Relaxed structures: Fm-3m NaF(100) on I4/mmm Na4OI2(001)

2 cells of NaF(100) on 1 of Na4OI2(001), with [010] along [010]; the film is strained by +1.2% and +1.2% in the plane and −0.2% along its normal. The learned potential PET-MAD placed the film on the substrate, for up to three pairs of terminations. DFT then relaxed up to 6 Å on each side of the interface, with the rest of the substrate held and the rest of the film rigid, and the same atoms of each slab alone.

The interface (16 F, 6 I, 28 Na and 3 O atoms), relaxed in r2SCAN+rVV10:
53
Lattice="4.6013 0 0 0 4.6013 0 0 0 53.76" pbc="T T F"
I 2.298 2.3 7.212
Na 0.001 4.6 7.409
O 0.004 0.003 9.644
Na 2.307 0.005 9.635
Na 4.595 2.302 9.639
Na 0 0 11.889
I 2.301 2.301 12.037
I 0 0 15.106
Na 2.301 2.301 15.254
Na 2.301 0 17.51
Na 0 2.301 17.51
O 2.301 2.301 17.51
Na 2.301 2.301 19.765
I 0 0 19.913
I 2.301 2.301 22.983
Na 0 0 23.13
O 0.005 0.001 25.4
Na 2.306 0.001 25.365
Na 0.006 2.302 25.365
Na 0.014 0.003 27.68
I 2.309 2.303 27.694
F 0.042 0.008 30.264
Na 2.344 0.009 30.548
Na 0.048 2.309 30.548
F 2.35 2.31 30.819
Na 0.048 0.009 32.833
F 2.349 0.009 32.883
F 0.049 2.31 32.883
Na 2.35 2.31 32.957
F 0.05 0.01 35.154
Na 2.351 0.01 35.165
Na 0.051 2.31 35.165
F 2.351 2.31 35.2
Na 0.051 0.01 37.452
F 2.352 0.01 37.452
F 0.051 2.311 37.452
Na 2.352 2.311 37.452
F 0.051 0.01 39.721
Na 2.352 0.01 39.721
Na 0.051 2.311 39.721
F 2.352 2.311 39.721
Na 0.051 0.01 41.989
F 2.352 0.01 41.989
F 0.051 2.311 41.989
Na 2.352 2.311 41.989
F 0.057 0.013 44.269
Na 2.357 0.014 44.275
Na 0.057 2.314 44.275
F 2.357 2.314 44.269
Na 0.051 0.009 46.541
Na 2.351 2.309 46.541
F 2.352 0.009 46.574
F 0.051 2.31 46.574

The strained slab of Fm-3m NaF(100) alone (16 F and 16 Na atoms), relaxed in r2SCAN+rVV10:
32
Lattice="4.6013 0 0 0 4.6013 0 0 0 30.24" pbc="T T F"
F 0.052 0.015 7.126
F 2.352 2.317 7.126
Na 2.352 0.015 7.159
Na 0.052 2.316 7.159
Na 0.051 0.015 9.428
F 2.355 0.017 9.434
F 0.053 2.317 9.431
Na 2.35 2.316 9.427
F 0.06 0.015 11.714
Na 2.358 0.013 11.715
Na 0.061 2.317 11.715
F 2.36 2.314 11.714
Na 0.058 0.012 13.992
F 2.359 0.012 13.992
F 0.058 2.312 13.992
Na 2.359 2.312 13.992
F 0.058 0.012 16.261
Na 2.359 0.012 16.261
Na 0.058 2.312 16.261
F 2.359 2.312 16.261
Na 0.058 0.012 18.53
F 2.359 0.012 18.53
F 0.058 2.312 18.53
Na 2.359 2.312 18.53
F 0.064 0.015 20.81
Na 2.365 0.015 20.815
Na 0.064 2.316 20.815
F 2.365 2.316 20.81
Na 0.058 0.011 23.082
F 2.36 0.011 23.114
F 0.059 2.312 23.114
Na 2.359 2.311 23.082
